Relaxed structures: Pca21 HfO2(100) on Pm-3m Ca3SnO(100)

2 cells of HfO2(100) on 2 of Ca3SnO(100), with [010] along [001]; the film is strained by −4.1% and −4.5% in the plane and +3.4% along its normal. The learned potential PET-MAD placed the film on the substrate, for up to three pairs of terminations. DFT then relaxed up to 6 Å on each side of the interface, with the rest of the substrate held and the rest of the film rigid, and the same atoms of each slab alone.

The interface (30 Ca, 28 Hf, 66 O and 10 Sn atoms), relaxed in r2SCAN+rVV10:
134
Lattice="0 4.8088 0 -9.6175 0 0 0 0 57.6" pbc="T T F"
O -2.347 2.407 6.734
Ca -2.869 4.805 6.748
Ca -0.239 2.405 6.783
Sn -0.009 0.001 8.862
Ca -6.953 2.404 8.965
Ca -2.686 2.403 9.019
Sn -4.825 0 9.197
Ca -0.005 2.406 11.298
Ca -7.229 0.001 11.385
Ca -2.39 0.001 11.425
O -7.233 2.403 11.373
Ca -4.811 2.406 11.513
O -2.388 2.403 11.45
Sn -4.809 0 13.811
Sn 0 0 13.811
Ca -7.213 2.404 13.811
Ca -2.404 2.404 13.811
Ca -7.213 0 16.215
Ca -2.404 0 16.215
O -7.213 2.404 16.215
Ca -4.809 2.404 16.215
O -2.404 2.404 16.215
Ca 0 2.404 16.215
Sn -4.809 0 18.619
Sn 0 0 18.619
Ca -7.213 2.404 18.619
Ca -2.404 2.404 18.619
Ca -7.213 0 21.024
Ca -2.404 0 21.024
O -7.213 2.404 21.024
Ca -4.809 2.404 21.024
O -2.404 2.404 21.024
Ca 0 2.404 21.024
Sn -4.809 0 23.428
Sn 0 0 23.428
Ca -7.213 2.404 23.428
Ca -2.404 2.404 23.428
Ca -0.002 2.393 25.735
O -7.204 2.396 25.803
O -2.415 2.394 25.844
Ca -7.181 4.797 25.82
Ca -4.81 2.388 25.947
Ca -2.443 4.799 25.853
Sn -0.01 4.795 27.956
Ca -7.43 2.379 28.239
Ca -2.167 2.399 28.271
Sn -4.837 4.767 28.303
Ca -7.682 4.769 30.454
Ca -4.964 2.295 30.555
O -7.258 2.375 30.698
O -3.779 3.367 32.241
O -8.606 3.982 32.313
O -5.803 1.131 32.417
O -0.951 1.524 32.511
Hf -7.365 2.462 32.812
Hf -2.479 2.413 33.385
Hf -4.928 4.556 33.511
Hf -0.095 0.119 33.648
O -3.243 0.759 34.021
O -8.066 1.145 34.146
O -6.293 3.338 34.418
O -1.393 3.569 34.585
O -3.806 3.328 34.948
O -8.673 3.658 35.023
O -5.492 0.772 35.374
O -0.956 1.056 35.385
Hf -7.35 0.011 35.902
Hf -2.665 4.764 35.945
Hf -5.052 2.499 36.31
Hf -0.166 2.62 36.324
O -3.222 1.628 36.839
O -7.946 1.678 36.792
O -6.236 3.895 37.367
O -1.431 3.919 37.362
O -8.623 3.925 37.615
O -3.847 3.887 37.567
O -5.555 1.67 38.172
O -0.746 1.67 38.172
Hf -7.429 2.566 38.645
Hf -2.62 2.566 38.645
Hf -5.026 4.763 39.034
Hf -0.217 4.763 39.034
O -7.947 0.834 39.499
O -3.138 0.834 39.499
O -6.235 3.408 40.128
O -1.427 3.408 40.128
O -8.64 3.409 40.251
O -3.831 3.409 40.251
O -5.543 0.834 40.879
O -0.734 0.834 40.879
Hf -7.43 4.762 41.345
Hf -2.621 4.762 41.345
Hf -5.025 2.565 41.734
Hf -0.216 2.565 41.734
O -7.96 1.671 42.205
O -3.151 1.671 42.205
O -6.243 3.908 42.83
O -1.434 3.908 42.83
O -8.647 3.908 42.95
O -3.838 3.908 42.95
O -5.555 1.67 43.574
O -0.746 1.67 43.574
Hf -7.429 2.566 44.046
Hf -2.62 2.566 44.046
Hf -5.026 4.763 44.435
Hf -0.217 4.763 44.435
O -7.947 0.834 44.9
O -3.138 0.834 44.9
O -6.228 3.411 45.494
O -1.419 3.411 45.494
O -8.635 3.426 45.722
O -3.826 3.426 45.722
O -5.596 0.865 46.253
O -0.788 0.865 46.253
Hf -7.405 4.766 46.769
Hf -2.596 4.766 46.769
Hf -5.014 2.538 47.148
Hf -0.205 2.538 47.148
O -8.074 1.579 47.699
O -3.266 1.579 47.699
O -6.234 3.839 48.131
O -1.426 3.839 48.131
O -8.636 3.819 48.594
O -3.827 3.819 48.594
O -5.745 1.541 48.927
O -0.936 1.541 48.927
Hf -7.346 2.525 49.578
Hf -2.538 2.525 49.578
Hf -4.995 0.015 49.851
Hf -0.186 0.015 49.851
O -8.389 1.193 50.61
O -3.58 1.193 50.61
O -6.266 3.671 50.805
O -1.457 3.671 50.805

The strained slab of Pca21 HfO2(100) alone (28 Hf and 56 O atoms), relaxed in r2SCAN+rVV10:
84
Lattice="0 4.8088 0 -9.6175 0 0 0 0 32" pbc="T T F"
O -8.636 3.559 6.74
O -3.828 3.559 6.74
O -5.946 1.229 6.949
O -1.137 1.229 6.949
Hf -7.377 2.398 7.693
Hf -2.568 2.398 7.693
Hf -4.909 4.697 7.962
Hf -0.1 4.697 7.962
O -8.126 0.883 8.621
O -3.317 0.882 8.621
O -6.204 3.405 8.941
O -1.395 3.405 8.941
O -8.604 3.381 9.413
O -3.796 3.381 9.413
O -5.628 0.824 9.855
O -0.82 0.824 9.855
Hf -7.392 4.692 10.396
Hf -2.583 4.692 10.396
Hf -4.976 2.457 10.771
Hf -0.167 2.457 10.771
O -7.968 1.557 11.284
O -3.16 1.557 11.284
O -6.203 3.798 11.821
O -1.394 3.798 11.821
O -8.605 3.818 12.047
O -3.796 3.818 12.047
O -5.524 1.574 12.633
O -0.715 1.574 12.633
Hf -7.397 2.47 13.105
Hf -2.589 2.47 13.105
Hf -4.994 4.666 13.495
Hf -0.186 4.666 13.495
O -7.915 0.738 13.96
O -3.106 0.738 13.96
O -6.204 3.312 14.589
O -1.395 3.312 14.589
O -8.609 3.312 14.711
O -3.8 3.312 14.711
O -5.511 0.737 15.34
O -0.703 0.737 15.34
Hf -7.399 4.665 15.805
Hf -2.59 4.665 15.805
Hf -4.994 2.469 16.194
Hf -0.185 2.469 16.194
O -7.928 1.574 16.666
O -3.12 1.574 16.666
O -6.211 3.812 17.291
O -1.403 3.812 17.291
O -8.616 3.812 17.41
O -3.807 3.812 17.41
O -5.524 1.574 18.034
O -0.715 1.574 18.034
Hf -7.397 2.47 18.506
Hf -2.589 2.47 18.506
Hf -4.994 4.666 18.896
Hf -0.186 4.666 18.896
O -7.915 0.738 19.361
O -3.106 0.738 19.361
O -6.196 3.315 19.954
O -1.388 3.315 19.954
O -8.603 3.329 20.182
O -3.795 3.329 20.182
O -5.565 0.768 20.713
O -0.756 0.768 20.713
Hf -7.373 4.67 21.23
Hf -2.565 4.67 21.23
Hf -4.983 2.442 21.608
Hf -0.174 2.442 21.608
O -8.043 1.482 22.16
O -3.234 1.482 22.16
O -6.203 3.743 22.592
O -1.394 3.743 22.592
O -8.604 3.722 23.055
O -3.795 3.722 23.055
O -5.713 1.444 23.388
O -0.905 1.444 23.388
Hf -7.315 2.428 24.039
Hf -2.506 2.428 24.039
Hf -4.964 4.727 24.312
Hf -0.155 4.727 24.312
O -8.357 1.097 25.07
O -3.549 1.097 25.07
O -6.234 3.574 25.265
O -1.425 3.574 25.265
